Relaxed surfaces of HfTaNO3 (Amm2)

Miller indices refer to the conventional cell with roughly a = 3.2 Å, b = 6.6 Å, c = 6.8 Å. A slab's termination, or an adsorbate's site, needn't be the most stable one. Unless it was free, the lattice is the bulk crystal's, which may come from another functional.

A (010) slab (5 Hf, 5 N, 15 O and 5 Ta atoms), relaxed in r2SCAN:
30
Lattice="3.1547 0 0 0 6.8657 0 0 0 31.2285" pbc="T T F"
O 1.577 6.846 7.491
N 0 4.532 8.634
Hf 0 6.76 8.621
O 0 2.031 8.805
Ta 1.577 3.419 9.005
O 1.577 6.712 10.211
O 1.577 3.477 10.888
Ta 1.577 0.083 12.135
N 0 1.291 12.165
Hf 0 3.423 12.324
O 0 5.485 12.267
O 1.577 3.379 13.6
O 1.577 6.859 14.246
Hf 0 0.028 15.614
O 0 2.112 15.614
Ta 1.577 3.546 15.614
N 0 4.705 15.614
O 1.577 6.859 16.983
O 1.577 3.379 17.628
Hf 0 3.423 18.905
O 0 5.485 18.961
Ta 1.577 0.083 19.094
N 0 1.291 19.064
O 1.577 3.477 20.341
O 1.577 6.712 21.017
Ta 1.577 3.419 22.223
O 0 2.031 22.423
N 0 4.532 22.594
Hf 0 6.76 22.608
O 1.577 6.846 23.738

A (001) slab (10 Hf, 10 N, 30 O and 10 Ta atoms), relaxed in r2SCAN with the first 32 atoms held:
60
Lattice="6.3094 0 0 0 6.7572 0 0 0 31.3553" pbc="T T F"
Hf 0 0 12.291
Hf 3.155 0 12.291
O 1.577 1.357 12.253
O 4.732 1.357 12.253
O 1.577 5.4 12.253
O 4.732 5.4 12.253
Ta 1.577 3.379 12.386
Ta 4.732 3.379 12.386
N 0 3.379 13.557
N 3.155 3.379 13.557
O 0 0 14.366
O 3.155 0 14.366
O 1.577 2.022 15.686
O 4.732 2.022 15.686
Hf 0 3.379 15.724
Hf 3.155 3.379 15.724
O 1.577 4.736 15.686
O 4.732 4.736 15.686
Ta 1.577 0 15.818
Ta 4.732 0 15.818
N 0 0 16.99
N 3.155 0 16.99
O 0 3.379 17.799
O 3.155 3.379 17.799
O 1.577 1.357 19.119
O 4.732 1.357 19.119
O 1.577 5.4 19.119
O 4.732 5.4 19.119
Hf 0 0 19.157
Hf 3.155 0 19.157
Ta 1.577 3.379 19.251
Ta 4.732 3.379 19.251
O 6.265 0.094 7.56
O 3.111 6.663 7.56
O 1.637 2.1 8.637
O 4.585 2.093 8.648
O 1.43 4.664 8.648
O 4.791 4.657 8.637
Ta 1.366 0.003 8.773
Ta 4.521 6.755 8.773
Hf 6.267 3.221 8.977
Hf 3.112 3.537 8.977
N 0.028 0.079 10.166
N 3.183 6.678 10.166
O 3.141 3.403 10.922
O 6.296 3.354 10.922
N 6.299 3.327 20.434
N 3.144 3.431 20.434
O 0.111 0.069 21.188
O 3.265 6.689 21.188
Hf 6.224 3.174 22.452
Hf 3.069 3.583 22.452
O 1.63 2.092 22.697
O 4.489 2.094 22.699
O 1.335 4.664 22.699
O 4.785 4.665 22.697
Ta 1.347 0.004 22.835
Ta 4.501 6.753 22.835
N 6.166 0.175 23.894
N 3.012 6.583 23.894

A (011) slab (3 Hf, 3 N, 9 O and 3 Ta atoms), relaxed in r2SCAN with the first 8 atoms held:
18
Lattice="3.1547 0 0 0 4.8166 0 0 0 28.9333" pbc="T T F"
O 1.577 3.819 11.801
O 0 1.46 12.316
Ta 1.577 2.495 13.335
N 0 3.33 14.156
O 1.577 0.983 14.683
Hf 0 0.058 15.677
O 1.577 3.895 16.617
O 0 1.536 17.132
O 0 1.691 7.492
Ta 1.577 2.309 8.537
N 0 3.454 9.24
O 1.577 1.019 9.926
Hf 0 4.737 10.853
Ta 1.577 2.533 18.152
N 0 3.427 18.952
O 1.577 1.173 19.543
Hf 0 4.786 20.456
O 1.577 4.288 21.505
